Relaxed structures from a DFT study of Co on Si's site in Si (Fd-3m)

They can include metastable forms and reference structures, such as a clean host or a free molecule. Learned potentials proposed many of the starting structures, and made any amorphous part.

A periodic cell (CoSi255, net moment 1 μB), relaxed in r2SCAN:
256
Lattice="-10.8885 10.8885 10.8885 10.8885 -10.8885 10.8885 10.8885 10.8885 -10.8885" pbc="T T T"
Si 9.535 9.533 -9.522
Si 10.891 8.169 -8.16
Si 8.182 10.892 -8.15
Si 9.527 6.805 -6.804
Si 6.81 9.533 -6.797
Si 8.172 8.169 -5.441
Si 13.611 8.157 -5.44
Si 5.446 10.892 -5.438
Si 6.807 6.805 -4.085
Si 12.249 6.796 -4.083
Si 4.083 9.529 -4.08
Si 9.538 9.528 -4.076
Si 6.81 12.25 -4.078
Si 4.082 14.971 -4.08
Si 5.441 2.723 -2.724
Si 2.721 5.445 -2.723
Si 8.164 5.441 -2.723
Si 13.609 5.433 -2.722
Si 5.445 8.166 -2.722
Si 10.892 8.157 -2.721
Si 2.719 10.888 -2.72
Si 8.173 10.889 -2.718
Si 5.446 13.612 -2.72
Si 2.72 16.334 -2.722
Si 4.083 1.361 -1.361
Si 9.521 1.361 -1.361
Si 14.971 1.361 -1.361
Si 1.363 4.082 -1.361
Si 6.802 4.082 -1.36
Si 12.245 4.076 -1.361
Si 17.697 4.076 -1.361
Si 4.083 6.806 -1.361
Si 9.527 6.799 -1.358
Si 14.971 6.791 -1.361
Si 6.809 9.526 -1.361
Si 12.262 9.51 -1.355
Si 4.083 12.25 -1.361
Si 0.006 0.003 0.003
Si 5.441 -0.001 0.003
Si 10.883 0.003 0.003
Si 16.337 0.004 0.005
Si 2.724 2.723 0.003
Si 8.16 2.72 0.003
Si 13.605 2.719 0.005
Si 0.001 5.441 0.002
Si 5.444 5.445 0.002
Si 10.882 5.433 0.003
Si 16.333 5.433 0.001
Si 13.604 8.139 0.006
Si 2.72 8.166 0
Si 8.171 8.166 0.001
Si 5.446 10.888 -0.002
Si 2.719 13.612 -0.002
Si 4.082 -1.362 1.365
Si 9.522 -1.357 1.366
Si 14.971 -1.353 1.365
Si 1.366 1.362 1.367
Si 6.799 1.361 1.367
Si 12.239 1.361 1.371
Si 17.703 1.361 1.371
Si -1.357 4.08 1.366
Si 4.083 4.085 1.365
Si 9.519 4.078 1.367
Si 14.971 4.076 1.365
Si 1.359 6.805 1.363
Si 6.806 6.806 1.363
Si 12.243 6.787 1.367
Si 4.082 9.529 1.359
Si 9.538 9.53 1.356
Si 6.81 12.249 1.356
Si 1.355 12.25 1.356
Si 4.083 14.971 1.359
Si 1.359 17.694 1.363
Si 5.444 -2.722 2.728
Si 10.886 -2.717 2.724
Si 16.335 -2.71 2.728
Si 2.725 0.001 2.73
Si 8.159 0.001 2.731
Si 13.607 0.003 2.728
Si 0.007 2.722 2.731
Si 5.44 2.722 2.73
Si 10.872 2.72 2.739
Si 16.335 2.719 2.728
Si -2.721 5.44 2.724
Si 2.721 5.445 2.728
Si 8.162 5.442 2.729
Si 13.607 5.433 2.728
Si -0.007 8.169 2.719
Si 5.445 8.17 2.721
Si 10.89 8.164 2.72
Si 2.719 10.892 2.716
Si 8.174 10.889 2.715
Si -0.009 13.61 2.715
Si 5.446 13.608 2.716
Si 2.72 16.33 2.721
Si 9.527 -4.083 4.083
Si 14.973 -4.077 4.083
Si 1.367 -1.361 4.094
Si 6.799 -1.358 4.095
Si 12.244 -1.357 4.088
Si -1.337 1.361 4.108
Si 4.083 1.361 4.096
Si 9.502 1.362 4.108
Si 14.971 1.361 4.089
Si -4.079 4.08 4.088
Si 1.366 4.081 4.095
Si 6.798 4.084 4.094
Si 12.243 4.078 4.091
Si -1.362 6.805 4.083
Si 4.08 6.812 4.084
Si 9.526 6.806 4.084
Si 14.969 6.799 4.083
Si 1.355 9.533 4.076
Si 6.809 9.532 4.079
Si -1.386 12.249 4.059
Si 4.083 12.25 4.078
Si 1.356 14.968 4.079
Si 4.085 17.688 4.084
Si 8.163 -2.725 5.447
Si 13.608 -2.719 5.446
Si -5.443 5.441 5.446
Si 0.002 5.447 5.447
Si 10.882 5.442 5.448
Si 5.443 5.454 5.449
Si -2.726 8.169 5.438
Si 2.719 8.178 5.439
Si 8.168 8.171 5.443
Si -0.017 10.892 5.428
Si 5.446 10.892 5.439
Si -2.73 13.61 5.436
Si 2.719 13.608 5.439
Si -0.003 16.328 5.443
Si 5.446 16.322 5.439
Si 0.037 0.003 5.482
Si 5.436 0 5.465
Si 10.879 0.001 5.452
Si -2.714 2.722 5.452
Si 2.729 2.723 5.465
Si 8.128 2.72 5.482
Si 13.608 2.72 5.451
Si 14.97 -6.803 6.802
Si 6.811 -4.102 6.8
Si 12.247 -4.082 6.804
Si 4.089 -1.379 6.818
Si 9.515 -1.358 6.811
Si 12.244 1.361 6.811
Si -1.35 4.081 6.811
Si 4.077 4.102 6.818
Si 9.516 4.084 6.813
Si -4.082 6.805 6.804
Si 1.355 6.824 6.8
Si 6.804 6.815 6.806
Si 12.247 6.806 6.804
Si -1.369 9.533 6.8
Si 4.083 9.535 6.802
Si 9.531 9.532 6.801
Si 1.351 12.25 6.796
Si 6.815 12.25 6.796
Si -4.089 12.25 6.8
Si -1.366 14.968 6.801
Si 4.083 14.965 6.802
Si 1.425 1.353 6.871
Si 6.74 1.37 6.871
Si 8.172 -5.455 8.164
Si 5.45 -2.749 8.161
Si 10.883 -2.722 8.166
Si 8.146 0 8.174
Si 0.019 2.723 8.174
Si 10.88 2.722 8.17
Si -2.717 5.445 8.166
Si 2.715 5.472 8.16
Si 8.162 5.454 8.167
Si -5.445 8.166 8.165
Si -0.006 8.178 8.164
Si 5.444 8.178 8.166
Si 10.889 8.17 8.165
Si -8.165 10.888 8.164
Si -2.729 10.892 8.164
Si 2.717 10.892 8.162
Si 8.171 10.892 8.164
Si -0.006 13.608 8.164
Si 5.448 13.607 8.162
Si 2.821 -0.013 8.266
Si 5.344 2.736 8.266
Si 9.532 -9.527 9.528
Si 9.526 -4.089 9.525
Si 6.792 -1.379 9.522
Si 12.245 -1.362 9.528
Si -1.349 1.361 9.528
Co 4.083 1.361 9.528
Si 9.514 1.361 9.528
Si -4.08 4.085 9.528
Si 1.373 4.102 9.522
Si 6.792 4.102 9.534
Si 12.245 4.085 9.527
Si -6.806 6.806 9.528
Si -1.361 6.812 9.525
Si 4.083 6.821 9.528
Si 9.526 6.812 9.53
Si -9.525 9.529 9.528
Si -4.086 9.529 9.527
Si 1.357 9.535 9.528
Si 6.808 9.535 9.528
Si 5.344 -0.014 10.789
Si 2.821 2.736 10.789
Si 8.171 -8.169 10.892
Si 8.162 -2.732 10.888
Si 0.019 0 10.881
Si 10.88 0.001 10.885
Si -2.715 2.722 10.885
Si 8.146 2.723 10.881
Si -5.443 5.445 10.889
Si 10.882 5.445 10.889
Si 0.003 5.454 10.888
Si 5.45 5.472 10.895
Si -8.167 8.166 10.89
Si -2.724 8.17 10.89
Si 2.721 8.178 10.889
Si 8.172 8.178 10.891
Si 6.804 -4.093 12.249
Si 4.077 -1.379 12.237
Si 9.516 -1.361 12.243
Si 1.425 1.37 12.185
Si 6.74 1.353 12.185
Si -1.351 4.084 12.243
Si 4.089 4.102 12.237
Si 9.515 4.081 12.244
Si 1.361 6.815 12.249
Si -4.082 6.806 12.252
Si 6.81 6.824 12.256
Si 5.443 -2.732 13.607
Si 2.729 0 13.591
Si 8.128 0.003 13.573
Si 0.037 2.72 13.573
Si 5.436 2.723 13.591
Si -2.717 5.442 13.608
Si 8.163 5.447 13.609
Si 2.722 5.454 13.607
Si -1.337 1.362 14.947
Si 1.366 -1.358 14.96
Si 6.798 -1.361 14.961
Si 4.083 1.361 14.959
Si -4.078 4.078 14.964
Si 1.367 4.084 14.961
Si 6.799 4.081 14.96
Si 2.721 -2.722 16.328
Si 0.007 0.001 16.324
Si 5.44 0.001 16.325
Si -2.707 2.72 16.317
Si 2.725 2.722 16.325
Si 0.003 5.442 16.327
Si 5.444 5.445 16.328
Si 4.083 -1.362 17.69
Si 1.366 1.361 17.689
Si -1.354 4.078 17.689
Si 0.006 2.72 19.053

A periodic cell (CoSi255, charge -1, net moment 2 μB), relaxed in r2SCAN:
256
Lattice="-10.8885 10.8885 10.8885 10.8885 -10.8885 10.8885 10.8885 10.8885 -10.8885" pbc="T T T"
Si 12.246 9.527 -6.806
Si 9.521 12.252 -6.806
Si 10.888 5.443 -5.444
Si 8.161 8.161 -5.447
Si 10.883 10.89 -5.446
Si 9.528 4.083 -4.082
Si 14.969 4.091 -4.077
Si 6.8 6.795 -4.087
Si 12.248 6.806 -4.085
Si 9.521 9.525 -4.087
Si 6.793 12.252 -4.094
Si 5.447 2.719 -2.721
Si 10.892 2.729 -2.715
Si 16.329 2.727 -2.717
Si 8.167 5.444 -2.72
Si 13.613 5.459 -2.713
Si 5.441 8.161 -2.727
Si 10.888 8.169 -2.725
Si 8.15 10.888 -2.737
Si 5.44 13.617 -2.729
Si 4.083 1.359 -1.36
Si 14.968 1.365 -1.355
Si 20.41 1.363 -1.356
Si 1.359 4.082 -1.359
Si 6.805 4.083 -1.36
Si 12.249 4.098 -1.354
Si 4.081 6.797 -1.367
Si 9.527 6.81 -1.361
Si 6.8 9.525 -1.366
Si 12.243 9.529 -1.363
Si 9.507 12.246 -1.38
Si 4.082 12.252 -1.367
Si 9.538 1.363 -1.35
Si 5.448 0.001 0.002
Si 10.896 -0.001 0.008
Si 16.324 0 0.008
Si 21.772 -0.002 0.002
Si 2.722 2.72 0.001
Si 8.173 2.729 0.004
Si 13.611 2.732 0.004
Si 0 5.445 0.001
Si 5.443 5.443 0.001
Si 10.899 5.47 0.011
Si 2.722 8.163 -0.004
Si 8.162 8.169 0
Si 5.442 10.89 -0.004
Si 10.863 10.891 -0.025
Si 2.721 13.613 -0.004
Si 8.165 13.607 -0.003
Si 0 16.333 0.001
Si 4.086 -1.361 1.362
Si 9.532 -1.366 1.364
Si 14.967 -1.367 1.365
Si 20.409 -1.364 1.362
Si 1.357 1.361 1.362
Si 6.81 1.363 1.362
Si 12.253 1.366 1.365
Si 17.688 1.365 1.364
Si 4.082 4.082 1.362
Si 9.534 4.098 1.362
Si 14.968 4.101 1.365
Si 1.361 6.806 1.362
Si 6.803 6.806 1.36
Si 12.256 6.85 1.369
Si -1.361 9.529 1.36
Si 4.082 9.527 1.358
Si 9.525 9.529 1.356
Si 1.361 12.249 1.358
Si 6.804 12.247 1.36
Si -1.36 14.97 1.36
Si 4.082 14.97 1.362
Si 1.361 17.695 1.362
Si 2.721 0 2.722
Si 8.171 0 2.722
Si 13.61 0 2.722
Si 19.049 0 2.722
Si -0.005 2.725 2.722
Si 5.448 2.725 2.723
Si 10.892 2.732 2.723
Si 16.328 2.732 2.722
Si 2.721 5.444 2.722
Si 8.174 5.459 2.725
Si 13.61 5.472 2.722
Si 0 8.168 2.722
Si 5.443 8.168 2.722
Si 10.915 8.224 2.742
Si -2.723 10.888 2.722
Si 2.722 10.888 2.722
Si 8.166 10.888 2.722
Si 0 13.608 2.722
Si 5.443 13.608 2.722
Si 2.721 16.332 2.722
Si -0.005 19.052 2.723
Si 4.082 -4.082 4.083
Si 6.81 -1.364 4.082
Si 12.253 -1.367 4.08
Si 17.688 -1.366 4.081
Si 4.086 1.361 4.083
Si 9.532 1.365 4.081
Si 14.967 1.366 4.08
Si 1.361 4.082 4.083
Si 6.811 4.091 4.081
Si 12.252 4.101 4.08
Si -1.36 6.806 4.085
Si 4.082 6.806 4.083
Si 9.541 6.832 4.077
Si -4.082 9.529 4.089
Si 1.361 9.527 4.087
Si 6.804 9.529 4.084
Si -1.361 12.247 4.084
Si 4.082 12.249 4.087
Si 9.525 12.247 4.089
Si 1.361 14.97 4.083
Si 6.803 14.97 4.085
Si -1.368 17.686 4.081
Si 5.443 -5.444 5.444
Si 2.722 -2.72 5.444
Si 8.173 -2.729 5.441
Si 13.611 -2.733 5.44
Si 5.448 -0.002 5.443
Si 10.896 0 5.437
Si 16.324 -0.001 5.437
Si -2.73 2.729 5.441
Si 2.721 2.72 5.444
Si 8.17 2.727 5.442
Si 13.609 2.732 5.44
Si 0 5.443 5.444
Si 5.443 5.445 5.444
Si 10.891 5.463 5.442
Si -2.719 8.169 5.444
Si 2.721 8.163 5.449
Si 8.165 8.169 5.448
Si 0.001 10.89 5.449
Si 5.442 10.887 5.449
Si -2.722 13.607 5.448
Si 2.722 13.613 5.449
Si 8.162 13.608 5.444
Si -5.42 10.891 5.469
Si 10.863 10.885 5.469
Si 6.805 -4.083 6.805
Si 12.249 -4.098 6.799
Si 4.083 -1.359 6.805
Si 9.538 -1.364 6.794
Si 14.968 -1.366 6.8
Si 1.36 1.359 6.805
Si 6.81 1.363 6.801
Si 12.252 1.365 6.8
Si -1.362 4.083 6.805
Si 4.084 4.082 6.804
Si 9.531 4.093 6.801
Si 14.97 4.098 6.799
Si -4.084 6.81 6.806
Si 1.362 6.797 6.812
Si 6.804 6.805 6.806
Si 12.256 6.832 6.791
Si -6.8 9.529 6.807
Si -1.357 9.525 6.811
Si 4.082 9.525 6.811
Si 9.507 9.53 6.825
Si -4.064 12.246 6.825
Si 1.361 12.252 6.811
Si 6.8 12.252 6.811
Si 10.888 -8.169 8.17
Si 13.613 -5.459 8.158
Si 8.167 -5.445 8.165
Si 5.447 -2.719 8.166
Si 10.892 -2.729 8.16
Si 2.722 0 8.167
Si 8.181 0 8.151
Si 13.61 0 8.161
Si -0.004 2.719 8.166
Si 5.443 2.719 8.163
Si 10.891 2.727 8.162
Si -2.724 5.444 8.165
Si 2.719 5.429 8.175
Si 8.164 5.444 8.168
Si 13.607 5.459 8.158
Si -5.445 8.169 8.17
Si 0.002 8.161 8.171
Si 5.44 8.159 8.174
Si 10.885 8.169 8.168
Si -8.167 10.888 8.166
Si -2.707 10.888 8.182
Si 2.721 10.888 8.172
Si 8.15 10.888 8.182
Si 6.8 -6.796 9.532
Si 4.076 -4.056 9.542
Si 9.528 -4.083 9.527
Si 6.824 -1.358 9.508
Si 12.25 -1.364 9.522
Si 4.088 1.359 9.526
Si 9.531 1.363 9.522
Si -4.085 4.083 9.527
Si 1.367 4.056 9.542
Si 6.805 4.078 9.528
Si 12.251 4.091 9.522
Si -6.805 6.806 9.529
Si -1.357 6.795 9.532
Si 4.082 6.79 9.535
Si 9.526 6.805 9.529
Si -9.529 9.529 9.529
Si -4.078 9.525 9.532
Si 1.363 9.523 9.533
Si 6.793 9.525 9.539
Si 8.161 -8.161 10.891
Si 5.441 -5.426 10.891
Si 2.741 -2.664 10.916
Si 8.167 -2.719 10.886
Si 5.468 -0.003 10.864
Si 10.89 -0.002 10.884
Si 2.702 2.663 10.916
Si 8.169 2.719 10.889
Si -5.445 5.443 10.889
Si 0.002 5.425 10.891
Si 5.433 5.418 10.9
Si -8.167 8.168 10.889
Si -2.718 8.161 10.891
Si 2.721 8.156 10.893
Si 8.159 8.159 10.893
Si 6.807 1.359 12.244
Si 9.521 -6.798 12.252
Si 6.79 -4.056 12.257
Si 4.058 -1.225 12.274
Si 1.385 1.224 12.274
Si 4.075 4.038 12.257
Si -1.347 4.056 12.257
Si -4.078 6.797 12.252
Si 1.364 6.787 12.253
Si 6.798 6.79 12.25
Si 8.157 -5.43 13.608
Si 5.417 -2.664 13.592
Co 2.721 0 13.611
Si 0.026 2.663 13.592
Si 5.417 2.664 13.63
Si -2.714 5.429 13.608
Si 2.722 5.416 13.611
Si 8.157 5.429 13.613
Si -5.44 8.163 13.61
Si 0.004 8.156 13.61
Si 5.439 8.156 13.611
Si 1.385 -1.225 14.947
Si 4.058 1.225 14.947
Si 6.798 -6.791 14.971
Si 4.075 -4.038 14.965
Si 1.368 4.038 14.965
Si 6.791 4.056 14.965
Si -1.355 6.79 14.971
Si 4.079 6.787 14.969
Si 5.433 -5.419 16.322
Si 2.702 -2.664 16.306
Si 2.741 2.663 16.306
Si 0.01 5.418 16.322
Si 5.441 5.425 16.33
Si 1.355 1.359 17.696
Si -1.362 4.078 17.694
Si 4.076 4.056 17.68

A periodic cell (CoSi255, charge -2, net moment 3 μB), relaxed in r2SCAN:
256
Lattice="-10.8885 10.8885 10.8885 10.8885 -10.8885 10.8885 10.8885 10.8885 -10.8885" pbc="T T T"
Si 9.527 9.528 -9.529
Si 10.891 8.169 -8.166
Si 8.166 10.888 -8.166
Si 9.529 6.808 -6.806
Si 6.804 9.525 -6.805
Si 10.888 5.446 -5.441
Si 8.168 8.167 -5.441
Si 6.803 6.802 -4.085
Si 12.248 6.807 -4.078
Si 4.082 9.525 -4.083
Si 9.528 9.526 -4.078
Si 6.802 12.248 -4.086
Si 4.084 14.976 -4.084
Si 10.888 2.725 -2.72
Si 2.726 5.446 -2.72
Si 8.168 5.447 -2.719
Si 13.614 5.442 -2.724
Si 5.446 8.167 -2.72
Si 10.896 8.175 -2.711
Si 2.721 10.888 -2.722
Si 8.164 10.893 -2.724
Si 5.443 13.613 -2.724
Si 9.529 1.36 -1.358
Si 14.971 1.363 -1.36
Si 6.803 4.081 -1.364
Si 12.248 4.088 -1.359
Si 4.081 6.808 -1.358
Si 9.53 6.808 -1.358
Si 14.961 6.808 -1.358
Si 1.358 9.528 -1.36
Si 6.809 9.526 -1.359
Si 4.084 12.249 -1.36
Si 9.53 12.239 -1.358
Si 1.362 14.969 -1.358
Si 10.891 0 0.003
Si 16.329 -0.001 0.003
Si 2.723 2.721 -0.004
Si 8.168 2.725 0.001
Si 13.611 2.727 0.001
Si 5.446 5.446 0.001
Si 10.896 5.455 0.009
Si 2.722 8.169 0.003
Si 8.177 8.175 0.009
Si 5.448 10.89 0.001
Si 2.721 13.608 0.003
Si 4.081 -1.36 1.359
Si 9.527 -1.363 1.362
Si 14.97 -1.364 1.363
Si 1.362 1.36 1.359
Si 6.804 1.361 1.359
Si 12.25 1.363 1.363
Si 17.692 1.363 1.362
Si -1.359 4.08 1.363
Si 4.082 4.083 1.359
Si 9.528 4.088 1.36
Si 14.969 4.092 1.363
Si 1.358 6.806 1.362
Si 6.809 6.807 1.36
Si 12.251 6.829 1.364
Si 4.085 9.529 1.363
Si 9.55 9.53 1.364
Si 1.358 12.248 1.363
Si 6.814 12.247 1.363
Si 4.084 14.971 1.362
Si 1.361 17.694 1.359
Si 5.441 -2.719 2.722
Si 2.721 0 2.722
Si 8.166 0 2.722
Si 13.61 0 2.722
Si 0.002 2.719 2.722
Si 5.441 2.719 2.723
Si 10.889 2.727 2.724
Si 16.331 2.727 2.721
Si 2.721 5.444 2.722
Si 8.164 5.442 2.727
Si 13.61 5.46 2.722
Si -0.005 8.167 2.721
Si 5.448 8.167 2.724
Si 2.721 10.888 2.722
Si 8.181 10.888 2.722
Si -0.005 13.609 2.724
Si 5.448 13.609 2.721
Si -2.721 16.334 2.727
Si 2.721 16.333 2.722
Si 10.908 8.186 2.752
Si 4.082 -4.083 4.085
Si 1.362 -1.36 4.086
Si 6.804 -1.361 4.085
Si 12.25 -1.364 4.082
Si -1.361 1.361 4.085
Si 4.081 1.36 4.086
Si 9.527 1.363 4.083
Si 14.97 1.363 4.082
Si -4.085 4.088 4.085
Si 1.361 4.083 4.085
Si 6.802 4.08 4.082
Si 12.251 4.092 4.082
Si -1.367 6.807 4.085
Si 4.084 6.806 4.083
Si 9.53 6.808 4.073
Si 1.358 9.529 4.082
Si 6.814 9.529 4.082
Si -1.371 12.248 4.082
Si 4.085 12.248 4.082
Si 1.358 14.971 4.083
Si 2.723 -2.721 5.449
Si 8.168 -2.725 5.444
Si 13.611 -2.727 5.443
Si 0 0.001 5.449
Si 5.442 -0.001 5.449
Si 10.891 -0.001 5.442
Si 16.329 0 5.442
Si -2.725 2.725 5.444
Si 2.72 2.721 5.449
Si 8.164 2.721 5.447
Si 13.609 2.727 5.443
Si -0.003 5.446 5.444
Si 5.443 5.442 5.447
Si 10.887 5.451 5.445
Si -2.734 8.175 5.436
Si 2.721 8.169 5.442
Si 8.173 8.166 5.445
Si 13.581 8.186 5.424
Si -0.005 10.89 5.443
Si 5.448 10.887 5.443
Si 10.908 10.859 5.424
Si -2.73 13.611 5.445
Si 2.722 13.608 5.442
Si -5.444 16.326 5.445
Si 6.803 -4.082 6.808
Si 12.248 -4.088 6.804
Si 4.081 -1.359 6.815
Si 9.529 -1.36 6.803
Si 1.362 1.359 6.815
Si 6.803 1.362 6.81
Si 12.249 1.363 6.805
Si -1.36 4.081 6.808
Si 4.084 4.082 6.81
Si 9.528 4.086 6.804
Si -4.087 6.808 6.802
Si 1.362 6.808 6.803
Si 6.807 6.807 6.804
Si 12.259 6.808 6.802
Si -1.367 9.526 6.804
Si 4.084 9.528 6.805
Si 9.53 9.538 6.802
Si -4.087 12.239 6.802
Si 1.358 12.249 6.805
Si 6.809 12.25 6.804
Si -1.365 14.97 6.804
Si 4.081 14.969 6.803
Si 8.168 -5.447 8.164
Si 5.444 -2.723 8.174
Si 10.888 -2.725 8.165
Si 2.721 0 8.182
Si 8.167 -0.005 8.165
Si -0.001 2.723 8.174
Si 5.435 2.713 8.178
Si 10.885 2.721 8.169
Si -2.725 5.447 8.164
Si 2.717 5.446 8.165
Si 8.163 5.442 8.169
Si 13.605 5.442 8.168
Si -5.454 8.175 8.155
Si -0.003 8.167 8.165
Si 5.443 8.164 8.169
Si 10.887 8.166 8.16
Si -2.721 10.893 8.168
Si 2.721 10.888 8.167
Si 8.164 10.884 8.168
Si -5.444 13.611 8.16
Si 5.446 13.61 8.165
Si 6.803 -6.803 9.529
Si 12.248 -6.807 9.523
Si 9.524 -4.082 9.529
Si 6.801 -1.351 9.531
Si 9.522 1.362 9.529
Si -4.081 4.081 9.529
Si 1.371 4.08 9.531
Si 6.801 4.08 9.531
Si -6.805 6.807 9.523
Si -1.36 6.802 9.529
Si 4.084 6.8 9.529
Si 9.528 6.807 9.525
Si -4.085 9.526 9.523
Si 1.361 9.525 9.528
Si 6.802 9.529 9.53
Si -6.808 12.248 9.519
Si 1.363 -1.359 9.551
Si 4.08 1.358 9.551
Si 8.168 -8.167 10.886
Si 5.444 -5.437 10.888
Si 10.888 -5.446 10.886
Si 2.751 -2.702 10.909
Si 8.159 -2.723 10.888
Si 0.019 0.029 10.909
Si 5.424 -0.029 10.909
Si 10.883 -0.001 10.89
Si -2.716 2.723 10.888
Si 2.692 2.702 10.909
Si 8.154 2.713 10.897
Si -5.446 5.446 10.886
Si -0.001 5.437 10.888
Si 5.435 5.433 10.897
Si 10.885 5.442 10.889
Si -8.168 8.167 10.884
Si -2.725 8.167 10.886
Si 2.72 8.162 10.89
Si 8.164 8.164 10.889
Si -5.446 10.89 10.884
Si 9.522 4.082 12.249
Si 6.803 6.8 12.249
Si 6.801 -4.08 12.26
Si 9.518 -1.359 12.252
Si 4.022 -1.3 12.311
Si 1.421 1.3 12.311
Si 6.781 1.358 12.252
Si -1.359 4.08 12.26
Si 4.08 4.059 12.252
Si -4.087 6.808 12.251
Si 1.362 6.796 12.252
Si 8.167 -5.446 13.606
Si 5.424 -2.702 13.582
Co 2.722 0 13.611
Si 8.15 0 13.611
Si 0.019 2.702 13.582
Si 5.424 2.702 13.64
Si -2.725 5.446 13.606
Si 2.721 5.429 13.611
Si 0 8.162 13.61
Si 5.442 8.162 13.612
Si 1.421 -1.3 14.911
Si 4.022 1.3 14.911
Si 4.08 -4.06 14.969
Si 6.781 -1.359 14.969
Si -1.338 1.358 14.969
Si -4.079 4.082 14.973
Si 1.363 4.059 14.969
Si 6.801 4.08 14.962
Si -1.36 6.8 14.973
Si 4.081 6.796 14.97
Si 5.435 -5.433 16.324
Si 5.424 0.029 16.313
Si -2.712 2.713 16.324
Si 2.751 2.702 16.313
Si -5.442 5.442 16.332
Si 0.008 5.433 16.324
Si 4.08 -1.359 17.67
Si 1.363 1.358 17.67
Si -1.359 4.08 17.691
Si 4.072 4.08 17.691
Si 2.721 0 19.04
Si 0.008 2.713 19.044
Si 1.362 -1.359 20.407
Si -1.36 1.362 20.411
Si 0 -0.001 21.772
